Relaxed structures from a DFT study of the Σ83 (735)[11-2] symmetric tilt grain boundary in rock-salt TaC

They can include metastable forms and reference structures, such as a clean host or a free molecule. Learned potentials proposed many of the starting structures, and made any amorphous part.

One form of the boundary (50 C and 50 Ta atoms), relaxed in r2SCAN:
100
Lattice="5.4647 0 0 -0.9108 8.2976 0 0 0 25.1614" pbc="T T T"
C -0.031 1.486 0.163
Ta 3.583 4.904 0.405
C 1.79 8.281 0.645
Ta 0.892 3.361 0.882
C 4.493 6.794 1.123
Ta 3.643 1.866 1.438
C 1.767 5.286 1.613
Ta 0.878 0.358 1.895
C 4.521 3.783 2.092
Ta 2.676 7.157 2.412
C 1.803 2.273 2.597
Ta -0.056 5.686 2.775
C 4.511 0.779 3.112
Ta 2.651 4.184 3.363
C 0.888 7.563 3.615
Ta 0.032 2.686 3.868
C 3.574 6.073 4.066
Ta 2.725 1.281 4.34
C 0.865 4.581 4.542
Ta 4.457 7.979 4.737
C 3.654 3.08 5.079
Ta 1.775 6.341 5.339
C 0.838 1.598 5.456
Ta 4.494 4.942 5.571
C 3.734 0.068 6.138
Ta 1.764 0.471 6.925
Ta 4.63 1.973 6.905
C 2.814 5.393 6.957
C 0.046 6.798 7.009
C 3.754 0.086 7.702
Ta 1.973 3.543 7.656
Ta 4.589 5.072 8.277
C 0.886 1.668 8.374
Ta 1.864 6.469 8.552
C 3.675 3.105 8.762
Ta 4.537 8.028 9.098
C 0.99 4.579 9.267
Ta 2.747 1.225 9.585
C 3.663 6.132 9.832
Ta -0.006 2.74 9.968
C 0.948 7.618 10.288
Ta 2.747 4.228 10.536
C 4.58 0.826 10.766
Ta 0.08 5.714 11.023
C 1.858 2.31 11.255
Ta 2.769 7.193 11.476
C 4.591 3.819 11.77
Ta 0.928 0.403 12.002
C 1.851 5.325 12.263
Ta 3.714 1.9 12.489
C 4.585 6.812 12.744
Ta 0.971 3.393 12.986
C 2.763 0.017 13.226
Ta 3.662 4.937 13.462
C 0.061 1.503 13.703
Ta 0.911 6.432 14.018
C 2.787 3.012 14.194
Ta 3.675 7.939 14.476
C 0.033 4.514 14.673
Ta 1.878 1.141 14.993
C 2.751 6.025 15.178
Ta 4.609 2.612 15.356
C 0.043 7.519 15.693
Ta 1.903 4.114 15.944
C 3.666 0.735 16.195
Ta 4.522 5.612 16.449
C 0.98 2.224 16.647
Ta 1.828 7.017 16.92
C 3.689 3.716 17.123
Ta 0.096 0.319 17.317
C 0.9 5.217 17.66
Ta 2.779 1.956 17.919
C 3.716 6.7 18.037
Ta 0.06 3.356 18.152
C 0.82 8.23 18.719
C 1.74 2.905 19.538
Ta -0.076 6.325 19.486
Ta 2.789 7.827 19.505
C 4.508 1.499 19.589
Ta 2.581 4.755 20.237
C 0.8 8.212 20.282
Ta -0.035 3.225 20.858
C 3.668 6.629 20.955
Ta 2.69 1.829 21.133
C 0.879 5.192 21.343
Ta 0.017 0.27 21.679
C 3.564 3.718 21.847
Ta 1.806 7.072 22.165
C 0.891 2.166 22.413
Ta 4.56 5.558 22.549
C 3.606 0.679 22.869
Ta 1.807 4.069 23.116
C -0.026 7.472 23.346
Ta 4.474 2.584 23.604
C 2.696 5.988 23.836
Ta 1.784 1.105 24.056
C -0.037 4.479 24.351
Ta 3.626 7.894 24.583
C 2.703 2.973 24.844
Ta 0.84 6.398 25.07

One form of the boundary (50 C and 50 Ta atoms), relaxed in r2SCAN:
100
Lattice="5.4647 0 0 -0.9108 8.2976 0 0 0 25.5862" pbc="T T T"
C -0.123 1.323 0.136
Ta 3.506 4.723 0.351
C 1.717 8.111 0.629
Ta 0.816 3.191 0.906
C 4.429 6.619 1.102
Ta 3.553 1.73 1.378
C 1.711 5.111 1.603
Ta 0.786 0.228 1.86
C 4.44 3.62 2.086
Ta 2.588 7.007 2.402
C 1.711 2.112 2.597
Ta -0.146 5.511 2.756
C 4.434 0.626 3.093
Ta 2.597 4 3.358
C 0.806 7.402 3.582
Ta -0.074 2.492 3.902
C 3.521 5.923 4.038
Ta 2.63 1.113 4.244
C 0.797 4.419 4.524
Ta 4.563 7.767 4.7
C 3.554 2.87 5.157
Ta 1.711 6.132 5.269
C 0.722 1.391 5.502
Ta 4.409 4.808 5.586
C -0.113 6.682 6.412
Ta 1.897 0.552 7.043
C 2.822 5.513 7.043
Ta 4.69 2.015 7.051
C 0.126 7.091 7.753
Ta 2.017 3.704 7.863
C 3.778 0.297 8.014
Ta 4.658 5.232 8.363
C 0.987 1.807 8.454
Ta 2.058 6.658 8.722
C 3.752 3.257 8.94
Ta -0.886 8.241 9.284
C 1.062 4.75 9.455
Ta 2.825 1.397 9.79
C 3.778 6.279 10.029
Ta 0.077 2.878 10.14
C 1.031 7.772 10.494
Ta 2.838 4.375 10.735
C 4.645 0.998 10.986
Ta 0.144 5.869 11.191
C 1.913 2.483 11.453
Ta 2.85 7.353 11.705
C 4.668 3.983 11.955
Ta 1.003 0.595 12.203
C 1.939 5.479 12.44
Ta 3.761 2.076 12.659
C 4.676 6.975 12.929
Ta 1.048 3.575 13.144
C 2.837 0.187 13.422
Ta 3.738 5.107 13.699
C 0.125 1.679 13.895
Ta 1 6.568 14.171
C 2.843 3.187 14.396
Ta 3.768 8.07 14.653
C 0.114 4.678 14.879
Ta 1.966 1.291 15.195
C 2.843 6.186 15.39
Ta 4.7 2.786 15.549
C 0.12 7.671 15.886
Ta 1.957 4.297 16.151
C 3.747 0.896 16.375
Ta 4.627 5.806 16.695
C 1.033 2.375 16.831
Ta 1.924 7.184 17.037
C 3.757 3.879 17.317
Ta -0.009 0.531 17.494
C 1 5.428 17.95
Ta 2.842 2.165 18.062
C 3.832 6.906 18.295
Ta 0.145 3.489 18.379
C 4.667 1.615 19.205
C 1.732 2.785 19.836
Ta -0.137 6.283 19.844
Ta 2.657 7.746 19.836
C 4.428 1.207 20.546
Ta 2.537 4.593 20.656
C 0.776 8 20.807
Ta -0.104 3.066 21.156
C 3.567 6.491 21.247
Ta 2.496 1.64 21.515
C 0.802 5.04 21.733
Ta 5.44 0.057 22.077
C 3.492 3.548 22.248
Ta 1.729 6.9 22.583
C 0.776 2.019 22.823
Ta 4.477 5.42 22.933
C 3.523 0.526 23.288
Ta 1.716 3.923 23.528
C -0.091 7.299 23.78
Ta 4.41 2.428 23.984
C 2.641 5.815 24.246
Ta 1.703 0.945 24.498
C -0.114 4.314 24.748
Ta 3.551 7.702 24.996
C 2.615 2.819 25.233
Ta 0.793 6.221 25.452

One form of the boundary (98 C and 98 Ta atoms), relaxed in r2SCAN:
196
Lattice="6.3754 -8.2976 0 4.5539 8.2976 0 0 0 24.7484" pbc="T T T"
Ta 4.117 -2.253 0.279
Ta 9.584 -2.257 0.267
C 2.269 1.156 0.462
C 7.737 1.161 0.467
Ta 6.849 -3.757 0.717
Ta 5.943 4.526 0.782
C 5.001 -0.353 0.973
C 10.475 -0.349 0.954
Ta 4.112 -5.26 1.25
Ta 3.19 3.031 1.266
C 2.277 -1.863 1.485
C 7.74 -1.846 1.469
Ta 6.83 -6.747 1.631
Ta 5.937 1.545 1.623
C 4.997 -3.347 1.976
C 4.105 4.941 1.972
Ta 3.101 0.042 2.195
Ta 8.585 0.077 2.231
C 7.753 -4.851 2.418
C 6.859 3.448 2.484
Ta 5.933 -1.428 2.727
Ta 4.998 6.866 2.668
C 4.965 -6.341 2.915
C 4.094 1.969 2.884
Ta 8.673 -2.878 3.17
Ta 3.124 -2.907 3.325
C 1.377 0.398 3.411
C 6.873 0.424 3.474
Ta 5.895 -4.484 3.586
Ta 5.027 3.903 3.663
C 4.08 -1.071 4.026
C 9.53 -1.028 4.006
Ta 2.273 2.214 4.114
Ta 7.648 2.365 4.112
C 6.837 -2.477 4.319
Ta 5.977 -7.461 4.363
Ta 5.012 0.858 4.364
C 5.927 5.81 4.392
C 3.31 4.199 4.929
C 4.136 -4.102 4.955
C 6.803 -5.753 5.689
Ta 7.703 -3.797 5.689
Ta 5.116 -2.255 5.689
Ta 2.526 -0.876 5.689
Ta 7.866 -0.883 5.689
C 3.26 1.185 5.689
C 6.041 2.47 5.689
Ta 4.218 6.116 5.689
C 4.136 -4.102 6.424
C 3.31 4.199 6.449
Ta 5.977 -7.461 7.016
Ta 5.012 0.858 7.015
C 5.927 5.81 6.986
C 6.837 -2.477 7.06
Ta 2.273 2.214 7.265
Ta 7.648 2.365 7.267
C 4.08 -1.071 7.353
C 9.53 -1.028 7.372
Ta 5.027 3.903 7.716
Ta 5.895 -4.484 7.793
C 6.873 0.424 7.905
C 1.377 0.398 7.967
Ta 3.124 -2.907 8.054
Ta 8.673 -2.878 8.209
C 4.965 -6.341 8.464
C 4.094 1.969 8.494
Ta 5.933 -1.428 8.652
Ta 4.998 6.866 8.711
C 6.859 3.448 8.895
C 7.753 -4.851 8.96
Ta 8.585 0.077 9.148
Ta 3.101 0.042 9.184
C 4.997 -3.347 9.403
C 4.105 4.941 9.406
Ta 6.83 -6.747 9.748
Ta 5.937 1.545 9.756
C 2.277 -1.863 9.893
C 7.74 -1.846 9.909
Ta 4.112 -5.26 10.129
Ta 3.19 3.031 10.113
C 5.001 -0.353 10.406
C 10.475 -0.349 10.424
Ta 5.943 4.526 10.597
Ta 6.849 -3.757 10.662
C 2.269 1.156 10.917
C 7.737 1.161 10.912
Ta 4.117 -2.253 11.099
Ta 9.584 -2.257 11.112
C 5.905 -5.625 11.417
C 5.003 2.659 11.402
Ta 6.851 -0.754 11.645
Ta 1.398 -0.753 11.677
C 3.188 -4.149 11.876
C 2.277 4.149 11.876
Ta 4.079 0.754 12.108
Ta 9.532 0.753 12.076
C 5.024 5.625 12.336
C 5.926 -2.659 12.35
Ta 1.346 2.257 12.641
Ta 6.813 2.253 12.654
C 3.192 -1.161 12.841
C 8.661 -1.156 12.836
Ta 4.08 3.757 13.091
Ta 4.987 -4.526 13.156
C 0.454 0.349 13.329
C 5.928 0.353 13.347
Ta 7.74 -3.031 13.64
Ta 6.817 5.26 13.624
C 3.189 1.846 13.844
C 8.652 1.863 13.86
Ta 4.992 -1.545 13.997
Ta 4.099 6.747 14.005
C 6.824 -4.941 14.347
C 5.932 3.347 14.35
Ta 2.344 -0.077 14.605
Ta 7.828 -0.042 14.569
C 3.177 4.851 14.793
C 4.07 -3.448 14.858
Ta 5.931 -6.866 15.042
Ta 4.996 1.428 15.101
C 6.836 -1.969 15.259
C 5.965 6.341 15.289
Ta 2.256 2.878 15.544
Ta 7.805 2.907 15.699
C 4.057 -0.424 15.848
C 9.553 -0.398 15.785
Ta 5.902 -3.903 16.037
Ta 5.034 4.484 15.96
C 1.399 1.028 16.381
C 6.849 1.071 16.4
Ta 3.281 -2.365 16.486
Ta 8.656 -2.214 16.488
Ta 5.918 -0.858 16.738
C 4.092 2.477 16.693
Ta 4.952 7.461 16.737
C 5.002 -5.81 16.766
C 7.619 -4.199 17.304
C 6.793 4.102 17.329
Ta 6.711 -6.116 18.064
C 4.889 -2.47 18.064
C 7.67 -1.185 18.064
Ta 3.064 0.883 18.064
Ta 8.404 0.876 18.064
Ta 5.813 2.255 18.064
Ta 3.226 3.797 18.064
C 4.126 5.753 18.064
C 7.619 -4.199 18.824
C 6.793 4.102 18.798
C 5.002 -5.81 19.361
Ta 5.918 -0.858 19.389
C 4.092 2.477 19.434
Ta 4.952 7.461 19.39
Ta 3.281 -2.365 19.641
Ta 8.656 -2.214 19.639
C 1.399 1.028 19.746
C 6.849 1.071 19.727
Ta 5.902 -3.903 20.09
Ta 5.034 4.484 20.167
C 4.057 -0.424 20.279
C 9.553 -0.398 20.342
Ta 7.805 2.907 20.428
Ta 2.256 2.878 20.583
C 5.965 6.341 20.838
C 6.836 -1.969 20.869
Ta 4.996 1.428 21.026
Ta 5.931 -6.866 21.085
C 4.07 -3.448 21.269
C 3.177 4.851 21.335
Ta 2.344 -0.077 21.522
Ta 7.828 -0.042 21.558
C 6.824 -4.941 21.781
C 5.932 3.347 21.777
Ta 4.992 -1.545 22.13
Ta 4.099 6.747 22.122
C 3.189 1.846 22.283
C 8.652 1.863 22.268
Ta 7.74 -3.031 22.487
Ta 6.817 5.26 22.503
C 0.454 0.349 22.798
C 5.928 0.353 22.78
Ta 4.987 -4.526 22.971
Ta 4.08 3.757 23.036
C 3.192 -1.161 23.286
C 8.661 -1.156 23.291
Ta 1.346 2.257 23.486
Ta 6.813 2.253 23.473
C 5.926 -2.659 23.777
C 5.024 5.625 23.791
Ta 4.079 0.754 24.019
Ta 9.532 0.753 24.051
C 3.188 -4.149 24.251
C 2.277 4.149 24.251
Ta 1.398 -0.753 24.45
Ta 6.851 -0.754 24.482
C 5.905 -5.625 24.71
C 5.003 2.659 24.725

One form of the boundary (50 C and 50 Ta atoms), relaxed in r2SCAN:
100
Lattice="5.4647 0 0 -0.9108 8.2976 0 0 0 25.6351" pbc="T T T"
Ta 3.168 6.072 0.152
C 2.277 1.156 0.358
Ta 0.448 4.556 0.601
C 4.102 7.96 0.829
Ta 3.181 3.029 1.124
C 1.365 6.463 1.32
Ta 0.443 1.577 1.535
C 4.085 4.978 1.814
Ta 3.178 0.042 2.136
C 1.376 3.449 2.302
Ta -0.371 6.841 2.604
C 4.096 1.943 2.793
Ta 2.287 5.44 3.045
C 1.372 0.472 3.261
Ta 4.922 3.86 3.525
C 3.249 7.214 3.846
Ta 2.386 2.249 4.148
Ta 5.016 0.815 4.346
C 0.43 5.773 4.275
C 3.226 4.287 4.762
C 0.455 2.742 5.065
Ta 4.127 6.129 5.562
Ta 1.367 4.603 5.736
C 3.27 1.238 5.831
C 0.41 2.747 6.476
Ta 1.435 7.636 6.605
Ta 4.948 0.864 7.218
C 0.384 5.753 7.254
Ta 2.314 2.235 7.569
C 3.182 7.176 7.648
Ta -0.333 3.849 8.128
C 1.41 0.401 8.219
Ta 2.263 5.398 8.578
C 4.094 1.967 8.794
Ta -0.499 6.838 8.908
C 1.371 3.435 9.262
Ta 3.193 0.048 9.518
C 4.087 4.954 9.734
Ta 0.449 1.517 10
C 1.361 6.432 10.211
Ta 3.162 3.035 10.418
C 4.101 7.931 10.732
Ta 0.441 4.542 10.996
C 2.28 1.135 11.218
Ta 3.225 6.029 11.458
C 5.007 2.626 11.702
Ta 0.47 7.499 11.924
C 2.272 4.138 12.195
Ta 4.086 0.738 12.462
C -0.443 5.626 12.679
Ta 1.386 2.226 12.97
C 2.277 7.142 13.175
Ta 4.106 3.741 13.419
C 0.452 0.338 13.647
Ta 1.373 5.269 13.941
C 3.189 1.835 14.137
Ta 4.111 6.72 14.353
C 0.469 3.32 14.631
Ta 1.376 8.255 14.953
C 3.178 4.849 15.12
Ta 4.925 1.457 15.421
C 0.458 6.354 15.61
Ta 2.267 2.858 15.863
C 3.182 7.825 16.079
Ta -0.368 4.437 16.343
C 1.305 1.083 16.664
Ta 2.168 6.048 16.966
C 4.124 2.525 17.092
Ta -0.462 7.482 17.164
C 1.327 4.011 17.58
C 4.099 5.556 17.883
Ta 0.427 2.168 18.379
Ta 3.187 3.694 18.554
C 1.284 7.06 18.648
C 4.144 5.551 19.294
Ta 3.119 0.662 19.423
Ta -0.394 7.433 20.036
C 4.17 2.544 20.071
Ta 2.24 6.062 20.387
C 1.371 1.121 20.466
Ta 4.886 4.448 20.946
C 3.144 7.896 21.036
Ta 2.291 2.899 21.396
C 0.46 6.331 21.611
Ta 5.053 1.459 21.726
C 3.183 4.862 22.08
Ta 1.36 8.25 22.336
C 0.467 3.344 22.551
Ta 4.105 6.781 22.817
C 3.193 1.865 23.028
Ta 1.392 5.263 23.235
C 0.453 0.367 23.55
Ta 4.113 3.756 23.813
C 2.274 7.163 24.035
Ta 1.329 2.269 24.276
C -0.453 5.672 24.52
Ta 4.084 0.799 24.742
C 2.281 4.159 25.012
Ta 0.468 7.56 25.279
C 4.997 2.672 25.496

One form of the boundary (50 C and 50 Ta atoms), relaxed in r2SCAN:
100
Lattice="5.4647 0 0 -0.9108 8.2976 0 0 0 25.7089" pbc="T T T"
C 5.01 1.258 0.1
Ta 3.171 4.665 0.327
C 1.358 8.06 0.569
Ta 0.463 3.132 0.84
C 4.067 6.573 1.047
Ta 3.214 1.654 1.32
C 1.333 5.087 1.538
Ta 0.445 0.135 1.843
C 4.1 3.565 2.043
Ta 2.268 6.962 2.338
C 1.368 2.073 2.5
Ta -0.507 5.487 2.758
C 4.119 0.571 3.056
Ta 2.217 4.002 3.274
C 0.437 7.329 3.587
Ta 5.091 2.472 3.8
Ta 2.243 0.997 4.11
C 3.16 5.875 4.063
C 0.454 4.378 4.488
Ta 4.122 7.787 4.736
C 3.185 2.875 4.81
Ta 1.294 6.195 5.205
C 0.561 1.303 5.52
Ta 4.127 4.746 5.599
C 3.134 2.799 6.207
C -0.491 6.5 6.491
Ta 2.299 0.781 6.967
Ta 5.023 2.047 7.267
C 0.509 7.087 7.331
Ta 2.378 3.69 7.932
C 4.099 0.309 8.031
Ta -0.418 5.268 8.367
C 1.357 1.866 8.525
Ta 2.236 6.804 8.809
C 4.118 3.337 9.031
Ta -0.528 8.279 9.268
C 1.365 4.845 9.503
Ta 3.174 1.471 9.802
C 4.094 6.335 9.955
Ta 0.434 2.954 10.194
C 1.377 7.821 10.473
Ta 3.184 4.465 10.742
C 5.018 1.032 10.977
Ta 0.465 5.921 11.203
C 2.275 2.54 11.491
Ta 3.213 7.39 11.709
C 5.009 4.033 11.963
Ta 1.378 0.598 12.191
C 2.262 5.537 12.454
Ta 4.12 2.121 12.698
C -0.457 7.04 12.954
Ta 1.383 3.633 13.181
C 3.196 0.237 13.423
Ta 4.09 5.165 13.695
C 0.487 1.725 13.901
Ta 1.34 6.644 14.175
C 3.221 3.211 14.392
Ta 4.109 8.163 14.697
C 0.454 4.732 14.898
Ta 2.286 1.336 15.193
C 3.186 6.224 15.354
Ta 5.06 2.811 15.613
C 0.435 7.727 15.911
Ta 2.337 4.295 16.128
C 4.116 0.968 16.441
Ta -0.537 5.826 16.654
C 1.394 2.423 16.917
Ta 2.311 7.301 16.965
C 4.1 3.92 17.342
Ta 0.432 0.51 17.591
C 1.369 5.423 17.665
Ta 3.26 2.102 18.059
C 3.993 6.994 18.374
Ta 0.427 3.551 18.453
C 1.42 5.498 19.062
C 5.045 1.797 19.346
Ta 2.254 7.516 19.821
Ta -0.469 6.25 20.121
C 4.045 1.211 20.185
Ta 2.176 4.608 20.787
C 0.455 7.988 20.886
Ta 4.971 3.03 21.221
C 3.196 6.432 21.38
Ta 2.317 1.494 21.663
C 0.436 4.961 21.885
Ta 5.082 0.019 22.123
C 3.189 3.453 22.358
Ta 1.38 6.827 22.657
C 0.459 1.963 22.809
Ta 4.12 5.344 23.048
C 3.177 0.477 23.328
Ta 1.37 3.832 23.597
C -0.465 7.266 23.831
Ta 4.088 2.377 24.057
C 2.279 5.758 24.345
Ta 1.341 0.908 24.563
C -0.455 4.264 24.818
Ta 3.176 7.699 25.046
C 2.292 2.761 25.308
Ta 0.434 6.176 25.552

The cleaved cell (50 C and 50 Ta atoms), relaxed in r2SCAN:
100
Lattice="5.4647 0 0 -0.9108 8.2976 0 0 0 38.1614" pbc="T T F"
C 2.797 5.295 6.547
Ta 4.644 1.931 6.884
Ta 1.788 3.651 7.264
C 3.774 0.172 7.386
Ta 4.47 4.965 7.649
C 0.944 1.618 7.77
Ta 2.018 6.597 8.023
C 3.664 3.104 8.312
Ta -0.858 8.097 8.68
C 0.944 4.653 8.802
Ta 2.667 1.234 9.032
C 3.687 6.119 9.27
Ta 0.033 2.736 9.642
C 0.984 7.607 9.783
Ta 2.769 4.211 10.036
C 4.615 0.806 10.306
Ta 0.071 5.727 10.497
C 1.869 2.316 10.792
Ta 2.781 7.192 10.989
C 4.594 3.833 11.297
Ta 0.994 0.407 11.568
C 1.858 5.329 11.769
Ta 3.697 1.899 11.989
C 4.602 6.815 12.256
Ta 0.996 3.409 12.512
C 2.791 0.009 12.751
Ta 3.691 4.923 12.975
C 0.072 1.506 13.222
Ta 0.927 6.437 13.544
C 2.799 3.01 13.718
Ta 3.681 7.926 13.98
C 0.047 4.514 14.193
Ta 1.904 1.138 14.528
C 2.768 6.016 14.695
Ta 4.614 2.601 14.882
C 0.057 7.518 15.212
Ta 1.912 4.114 15.465
C 3.685 0.732 15.719
Ta 4.537 5.603 15.968
C 0.992 2.219 16.169
Ta 1.848 7.008 16.44
C 3.702 3.711 16.644
Ta 0.11 0.309 16.826
C 0.909 5.215 17.182
Ta 2.783 1.96 17.453
C 3.73 6.696 17.558
Ta 0.072 3.355 17.676
C 0.828 8.231 18.238
Ta -0.064 6.325 19.01
Ta 2.797 7.823 19.025
C 4.514 1.496 19.143
C 1.745 2.905 19.061
Ta 2.58 4.756 19.765
C 0.804 8.214 19.8
Ta -0.035 3.222 20.382
C 3.672 6.632 20.476
Ta 2.699 1.825 20.66
C 0.884 5.194 20.871
Ta 0.016 0.282 21.191
C 3.563 3.723 21.376
Ta 1.809 7.073 21.696
C 0.89 2.168 21.942
Ta 4.564 5.568 22.066
C 3.611 0.683 22.395
Ta 1.801 4.07 22.644
C -0.025 7.479 22.87
Ta 4.474 2.594 23.14
C 2.697 5.997 23.36
Ta 1.791 1.106 23.582
C -0.032 4.477 23.87
Ta 3.629 7.907 24.107
C 2.701 2.975 24.372
Ta 0.831 6.389 24.611
C -0.034 1.491 24.86
Ta 3.585 4.9 25.06
C 1.789 8.293 25.328
Ta 0.914 3.344 25.594
C 4.504 6.807 25.789
Ta 3.628 1.898 26.146
C 1.763 5.283 26.289
Ta 0.892 0.366 26.61
C 4.519 3.779 26.785
Ta 2.736 7.155 27.041
C 1.795 2.284 27.327
Ta -0.107 5.663 27.421
C 4.515 0.798 27.822
Ta 2.616 4.225 28.07
C 0.866 7.55 28.226
Ta 0.051 2.629 28.635
C 3.6 6.067 28.762
Ta 2.779 1.396 29.074
C 0.83 4.594 29.239
Ta 4.293 7.984 29.553
C 3.66 3.161 29.729
Ta 1.655 6.522 29.774
C 0.897 1.451 30.249
Ta 4.597 5.015 30.223
C 3.466 0.014 30.711
C -0.029 6.827 31.176
Ta 1.727 0.286 31.614

The cleaved cell (50 C and 50 Ta atoms), relaxed in r2SCAN:
100
Lattice="5.4647 0 0 -0.9108 8.2976 0 0 0 38.1614" pbc="T T F"
Ta 1.796 0.432 6.73
Ta 4.532 1.999 7.165
C 0.104 6.908 7.235
C 3.632 0.131 7.627
Ta 1.852 3.474 7.603
Ta 4.651 5.115 8.033
C 0.909 1.631 8.195
Ta 1.83 6.578 8.51
C 3.651 3.114 8.66
Ta 4.496 8.035 8.907
C 0.942 4.597 9.148
Ta 2.71 1.222 9.493
C 3.709 6.096 9.656
Ta -0.009 2.706 9.895
C 0.944 7.594 10.171
Ta 2.773 4.206 10.361
C 4.577 0.808 10.671
Ta 0.075 5.691 10.887
C 1.843 2.315 11.161
Ta 2.811 7.165 11.379
C 4.581 3.811 11.643
Ta 0.942 0.39 11.9
C 1.85 5.313 12.131
Ta 3.701 1.905 12.403
C 4.594 6.801 12.624
Ta 0.977 3.4 12.875
C 2.776 0 13.1
Ta 3.649 4.931 13.348
C 0.068 1.489 13.578
Ta 0.895 6.427 13.907
C 2.783 3.001 14.082
Ta 3.668 7.918 14.364
C 0.034 4.503 14.555
Ta 1.876 1.126 14.873
C 2.752 6.007 15.056
Ta 4.612 2.594 15.238
C 0.041 7.509 15.577
Ta 1.925 4.093 15.824
C 3.667 0.722 16.082
Ta 4.533 5.587 16.33
C 0.986 2.207 16.532
Ta 1.836 6.995 16.794
C 3.69 3.707 17.017
Ta 0.106 0.293 17.194
C 0.906 5.2 17.541
Ta 2.783 1.937 17.8
C 3.718 6.687 17.915
Ta 0.064 3.343 18.027
C 0.817 8.211 18.6
C 1.735 2.881 19.419
Ta -0.083 6.307 19.375
Ta 2.784 7.806 19.385
C 4.507 1.472 19.501
Ta 2.564 4.734 20.111
C 0.794 8.191 20.162
Ta -0.049 3.194 20.737
C 3.662 6.605 20.833
Ta 2.689 1.804 21.018
C 0.871 5.171 21.228
Ta 0.009 0.255 21.551
C 3.556 3.7 21.725
Ta 1.802 7.053 22.044
C 0.883 2.144 22.297
Ta 4.553 5.54 22.434
C 3.596 0.661 22.754
Ta 1.802 4.048 22.993
C -0.033 7.455 23.23
Ta 4.462 2.57 23.491
C 2.693 5.967 23.71
Ta 1.775 1.082 23.945
C -0.047 4.458 24.225
Ta 3.618 7.875 24.461
C 2.691 2.942 24.731
Ta 0.84 6.368 24.941
C -0.037 1.464 25.212
Ta 3.544 4.871 25.441
C 1.796 8.274 25.679
Ta 0.877 3.361 25.901
C 4.501 6.781 26.155
Ta 3.661 1.859 26.511
C 1.759 5.253 26.644
Ta 0.929 0.374 26.974
C 4.504 3.748 27.16
Ta 2.681 7.129 27.396
C 1.799 2.242 27.679
Ta -0.08 5.622 27.759
C 4.529 0.766 28.177
Ta 2.587 4.11 28.411
C 0.883 7.579 28.616
Ta 0.016 2.682 29.039
C 3.56 6.013 29.007
Ta 2.75 1.216 29.602
C 0.793 4.582 29.668
Ta -0.88 8.104 29.83
C 3.646 3.181 30.094
Ta 1.727 6.432 30.111
C 0.905 1.473 30.465
Ta 4.414 5.066 30.586
C 2.746 8.086 31.101
C 3.432 6.96 31.432
